Relaxed structures: Fm-3m NdN(100) on I-42d CuBSe2(110)

8 cells of NdN(100) on 3 of CuBSe2(110), with [01-1] along [1-10]; the film is strained by +2.5% and −0.6% in the plane and −0.3% along its normal. The learned potential PET-MAD placed the film on the substrate, for up to three pairs of terminations. DFT then relaxed up to 6 Å on each side of the interface, with the rest of the substrate held and the rest of the film rigid, and the same atoms of each slab alone.

The interface (30 B, 30 Cu, 72 N, 72 Nd and 60 Se atoms), relaxed in r2SCAN+rVV10:
264
Lattice="4.5623 5.8993 0 -13.7233 5.8993 0 0 0 56" pbc="T T F"
Se -0.866 0.95 7.405
Se -8.494 6.85 7.405
Se -2.399 6.85 7.405
Se -4.775 3.395 8.059
Se 1.321 3.395 8.059
Se -6.307 9.294 8.059
Cu -10.297 5.713 8.336
Cu -4.202 5.713 8.336
Cu 1.894 5.713 8.336
B -0.532 2.562 8.405
B -8.161 8.461 8.405
B -2.066 8.461 8.405
Cu -0.129 0.221 9.569
Se -7.854 3.617 9.601
Se -1.758 3.617 9.601
Cu -7.757 6.12 9.569
Cu -1.662 6.121 9.569
Se -9.387 9.516 9.601
B -3.735 2.938 9.78
B -11.364 8.837 9.78
B -5.268 8.837 9.78
Se -11.542 6.767 9.988
Se -5.447 6.767 9.988
Se 0.648 6.767 9.988
Se -4.629 3.819 11.48
Se 1.467 3.819 11.48
Se -6.162 9.718 11.48
Cu -6.827 2.962 11.662
Cu -0.732 2.962 11.662
B -10.683 5.894 11.659
B -4.588 5.894 11.659
B 1.508 5.894 11.659
Cu -8.36 8.861 11.662
Se -1.063 0.606 11.794
Se -8.691 6.506 11.794
Se -2.596 6.506 11.794
Se -11.735 6.501 13.338
Se -5.639 6.501 13.338
Se 0.456 6.501 13.338
B 0 0 13.51
Cu -3.814 2.95 13.51
Cu 2.281 2.95 13.51
B -7.628 5.899 13.51
B -1.533 5.899 13.51
Cu -5.347 8.849 13.51
Se -7.71 3.823 13.682
Se -1.615 3.823 13.682
Se -9.243 9.722 13.682
Se -0.848 0.874 15.203
Se -8.476 6.773 15.203
Se -2.381 6.773 15.203
B -6.862 2.95 15.375
B -0.767 2.95 15.375
Cu -10.676 5.899 15.375
Cu -4.581 5.899 15.375
Cu 1.515 5.899 15.375
B -8.395 8.849 15.375
Se -4.873 3.551 15.547
Se 1.222 3.551 15.547
Se -6.406 9.45 15.547
Se -7.92 3.551 17.067
Se -1.825 3.551 17.067
Se -9.453 9.45 17.067
Cu 0 0 17.239
B -3.814 2.95 17.239
B 2.281 2.95 17.239
Cu -7.628 5.899 17.239
Cu -1.533 5.899 17.239
B -5.347 8.849 17.239
Se -11.524 6.773 17.411
Se -5.429 6.773 17.411
Se 0.666 6.773 17.411
Se -4.662 3.823 18.932
Se 1.433 3.823 18.932
Se -6.195 9.722 18.932
Cu -6.862 2.95 19.104
Cu -0.767 2.95 19.104
B -10.676 5.899 19.104
B -4.581 5.899 19.104
B 1.515 5.899 19.104
Cu -8.395 8.849 19.104
Se -1.059 0.601 19.276
Se -8.687 6.501 19.276
Se -2.592 6.501 19.276
Se -11.747 6.498 20.802
Se -5.646 6.494 20.806
Se 0.449 6.505 20.821
B -7.635 5.876 20.943
Cu -5.329 8.848 20.949
Cu -3.808 2.973 21.003
Cu 2.278 2.961 20.98
B -1.546 5.883 20.971
B -9.169 11.773 20.955
Se -7.696 3.813 21.141
Se -9.241 9.706 21.133
Se -1.589 3.8 21.159
Se -8.47 6.767 22.603
Se -2.396 6.801 22.639
Se -0.835 0.825 22.661
B -6.806 2.979 22.847
B -8.313 8.846 22.807
B -0.698 2.908 22.853
Cu 1.506 5.89 22.873
Se -4.867 3.739 23.037
Cu -10.781 6.222 23.021
Se -6.369 9.549 22.971
Se 1.277 3.509 23.086
Cu -4.734 6.351 23.101
B -5.156 8.332 24.044
B -11.152 8.2 24.11
B -3.657 2.658 24.191
Cu -1.35 5.729 24.448
Cu -8.891 11.48 24.396
Cu -7.559 5.638 24.457
Se -1.791 3.41 24.575
Se -9.36 9.14 24.576
Se -3.352 9.213 24.58
Se 0.671 6.78 24.909
Se -11.534 6.611 25.226
Se -5.734 6.866 25.213
Nd -6.72 3.461 27.894
Nd -1.532 4.194 27.915
Nd 3.587 4.938 27.931
Nd -9.587 5.673 27.908
Nd -4.353 6.398 27.934
Nd -7.296 8.609 27.908
Nd 1.287 2.025 27.956
N -4.154 3.785 28.021
N 0.97 4.495 28.045
N -7.069 5.973 28.007
N -1.9 6.705 28.026
Nd 0.752 7.169 27.951
N -4.723 8.98 28.029
N -7.621 11.116 28.037
N -1.298 1.562 28.064
N -9.884 8.238 28.055
Nd -1.27 1.611 30.443
N 1.293 1.971 30.405
N -6.706 3.447 30.372
Nd -4.135 3.822 30.427
N -1.564 4.19 30.394
Nd 1.007 4.564 30.441
N 3.575 4.927 30.39
Nd -12.138 5.287 30.427
N -9.58 5.66 30.382
Nd -6.996 6.025 30.414
N -4.433 6.393 30.398
Nd -1.845 6.771 30.433
N 0.708 7.136 30.415
Nd -9.854 8.238 30.428
N -7.283 8.595 30.372
Nd -4.717 8.979 30.415
N -1.278 1.603 32.998
Nd 1.293 1.971 32.998
Nd -6.709 3.446 32.998
N -4.138 3.815 32.998
Nd -1.568 4.183 32.998
N 1.003 4.552 32.998
Nd 3.574 4.921 32.998
N -12.141 5.29 32.998
Nd -9.57 5.658 32.998
N -6.999 6.027 32.998
Nd -4.428 6.396 32.998
N -1.857 6.764 32.998
Nd 0.713 7.133 32.998
N -9.86 8.239 32.998
Nd -7.289 8.608 32.998
N -4.718 8.977 32.998
Nd -1.278 1.603 35.562
N 1.293 1.971 35.562
N -6.709 3.446 35.562
Nd -4.138 3.815 35.562
N -1.568 4.183 35.562
Nd 1.003 4.552 35.562
N 3.574 4.921 35.562
Nd -12.141 5.29 35.562
N -9.57 5.658 35.562
Nd -6.999 6.027 35.562
N -4.428 6.396 35.562
Nd -1.857 6.764 35.562
N 0.713 7.133 35.562
Nd -9.86 8.239 35.562
N -7.289 8.608 35.562
Nd -4.718 8.977 35.562
N -1.278 1.603 38.126
Nd 1.293 1.971 38.126
Nd -6.709 3.446 38.126
N -4.138 3.815 38.126
Nd -1.568 4.183 38.126
N 1.003 4.552 38.126
Nd 3.574 4.921 38.126
N -12.141 5.29 38.126
Nd -9.57 5.658 38.126
N -6.999 6.027 38.126
Nd -4.428 6.396 38.126
N -1.857 6.764 38.126
Nd 0.713 7.133 38.126
N -9.86 8.239 38.126
Nd -7.289 8.608 38.126
N -4.718 8.977 38.126
Nd -1.278 1.603 40.69
N 1.293 1.971 40.69
N -6.709 3.446 40.69
Nd -4.138 3.815 40.69
N -1.568 4.183 40.69
Nd 1.003 4.552 40.69
N 3.574 4.921 40.69
Nd -12.141 5.29 40.69
N -9.57 5.658 40.69
Nd -6.999 6.027 40.69
N -4.428 6.396 40.69
Nd -1.857 6.764 40.69
N 0.713 7.133 40.69
Nd -9.86 8.239 40.69
N -7.289 8.608 40.69
Nd -4.718 8.977 40.69
N -1.278 1.603 43.254
Nd 1.293 1.971 43.254
Nd -6.709 3.446 43.254
N -4.138 3.815 43.254
Nd -1.568 4.183 43.254
N 1.003 4.552 43.254
Nd 3.574 4.921 43.254
N -12.141 5.29 43.254
Nd -9.57 5.658 43.254
N -6.999 6.027 43.254
Nd -4.428 6.396 43.254
N -1.857 6.764 43.254
Nd 0.713 7.133 43.254
N -9.86 8.239 43.254
Nd -7.289 8.608 43.254
N -4.718 8.977 43.254
Nd -1.276 1.602 45.898
Nd -4.136 3.814 45.898
Nd 1.006 4.551 45.898
Nd -12.138 5.289 45.898
Nd -6.997 6.026 45.898
Nd -1.855 6.763 45.898
Nd -9.857 8.238 45.898
Nd -4.715 8.976 45.898
N 1.291 1.976 45.995
N -6.711 3.451 45.995
N -1.569 4.188 45.995
N 3.573 4.926 45.995
N -9.571 5.663 45.995
N -4.43 6.4 45.995
N 0.712 7.138 45.995
N -7.29 8.613 45.995
N -1.276 1.6 48.359
N -4.136 3.813 48.359
N 1.005 4.55 48.359
N -12.138 5.287 48.359
N -6.997 6.025 48.359
N -1.855 6.762 48.359
N -9.857 8.237 48.359
N -4.716 8.974 48.359
Nd 1.295 1.972 48.468
Nd -6.707 3.447 48.468
Nd -1.565 4.184 48.468
Nd 3.576 4.921 48.468
Nd -9.568 5.659 48.468
Nd -4.426 6.396 48.468
Nd 0.716 7.134 48.468
Nd -7.287 8.608 48.468

The strained slab of Fm-3m NdN(100) alone (72 N and 72 Nd atoms), relaxed in r2SCAN+rVV10:
144
Lattice="4.5623 5.8993 0 -13.7233 5.8993 0 0 0 34.56" pbc="T T F"
Nd 1.288 1.962 7.092
Nd -6.715 3.437 7.092
Nd -1.573 4.175 7.092
Nd 3.569 4.912 7.092
Nd -9.575 5.649 7.092
Nd -4.434 6.387 7.092
Nd 0.708 7.124 7.092
Nd -7.294 8.599 7.092
N -1.283 1.594 7.18
N -4.144 3.806 7.18
N 0.998 4.544 7.18
N -12.146 5.281 7.18
N -7.005 6.019 7.18
N -1.863 6.756 7.18
N -9.865 8.231 7.18
N -4.723 8.968 7.18
N 1.288 1.964 9.523
N -6.715 3.439 9.523
N -1.573 4.176 9.523
N 3.569 4.914 9.523
N -9.575 5.651 9.523
N -4.433 6.388 9.523
N 0.708 7.126 9.523
N -7.294 8.601 9.523
Nd -1.284 1.592 9.578
Nd -4.145 3.804 9.578
Nd 0.997 4.542 9.578
Nd -12.147 5.279 9.578
Nd -7.005 6.017 9.578
Nd -1.863 6.754 9.578
Nd -9.866 8.229 9.578
Nd -4.724 8.966 9.578
N -1.284 1.594 12.151
Nd 1.287 1.962 12.151
Nd -6.715 3.437 12.151
N -4.144 3.806 12.151
Nd -1.573 4.175 12.151
N 0.997 4.543 12.151
Nd 3.568 4.912 12.151
N -12.147 5.281 12.151
Nd -9.576 5.649 12.151
N -7.005 6.018 12.151
Nd -4.434 6.387 12.151
N -1.863 6.755 12.151
Nd 0.708 7.124 12.151
N -9.865 8.23 12.151
Nd -7.295 8.599 12.151
N -4.724 8.968 12.151
Nd -1.284 1.594 14.715
N 1.287 1.962 14.715
N -6.715 3.437 14.715
Nd -4.144 3.806 14.715
N -1.573 4.175 14.715
Nd 0.997 4.543 14.715
N 3.568 4.912 14.715
Nd -12.147 5.281 14.715
N -9.576 5.649 14.715
Nd -7.005 6.018 14.715
N -4.434 6.387 14.715
Nd -1.863 6.755 14.715
N 0.708 7.124 14.715
Nd -9.865 8.23 14.715
N -7.295 8.599 14.715
Nd -4.724 8.968 14.715
N -1.284 1.594 17.279
Nd 1.287 1.962 17.279
Nd -6.715 3.437 17.279
N -4.144 3.806 17.279
Nd -1.573 4.175 17.279
N 0.997 4.543 17.279
Nd 3.568 4.912 17.279
N -12.147 5.281 17.279
Nd -9.576 5.649 17.279
N -7.005 6.018 17.279
Nd -4.434 6.387 17.279
N -1.863 6.755 17.279
Nd 0.708 7.124 17.279
N -9.865 8.23 17.279
Nd -7.295 8.599 17.279
N -4.724 8.968 17.279
Nd -1.284 1.594 19.843
N 1.287 1.962 19.843
N -6.715 3.437 19.843
Nd -4.144 3.806 19.843
N -1.573 4.175 19.843
Nd 0.997 4.543 19.843
N 3.568 4.912 19.843
Nd -12.147 5.281 19.843
N -9.576 5.649 19.843
Nd -7.005 6.018 19.843
N -4.434 6.387 19.843
Nd -1.863 6.755 19.843
N 0.708 7.124 19.843
Nd -9.865 8.23 19.843
N -7.295 8.599 19.843
Nd -4.724 8.968 19.843
N -1.284 1.594 22.407
Nd 1.287 1.962 22.407
Nd -6.715 3.437 22.407
N -4.144 3.806 22.407
Nd -1.573 4.175 22.407
N 0.997 4.543 22.407
Nd 3.568 4.912 22.407
N -12.147 5.281 22.407
Nd -9.576 5.649 22.407
N -7.005 6.018 22.407
Nd -4.434 6.387 22.407
N -1.863 6.755 22.407
Nd 0.708 7.124 22.407
N -9.865 8.23 22.407
Nd -7.295 8.599 22.407
N -4.724 8.968 22.407
Nd -1.281 1.593 25.051
N 1.286 1.967 25.149
N -6.717 3.442 25.149
Nd -4.142 3.805 25.051
N -1.575 4.179 25.149
Nd 1 4.542 25.051
N 3.567 4.917 25.149
Nd -12.144 5.28 25.051
N -9.577 5.654 25.149
Nd -7.002 6.017 25.051
N -4.436 6.391 25.149
Nd -1.861 6.755 25.051
N 0.706 7.129 25.149
Nd -9.863 8.229 25.051
N -7.296 8.604 25.149
Nd -4.721 8.967 25.051
N -1.281 1.591 27.512
N -4.142 3.804 27.512
N 1 4.541 27.512
N -12.144 5.279 27.512
N -7.003 6.016 27.512
N -1.861 6.753 27.512
N -9.863 8.228 27.512
N -4.721 8.966 27.512
Nd 1.289 1.963 27.621
Nd -6.713 3.438 27.621
Nd -1.571 4.175 27.621
Nd 3.571 4.913 27.621
Nd -9.574 5.65 27.621
Nd -4.432 6.387 27.621
Nd 0.71 7.125 27.621
Nd -7.292 8.6 27.621
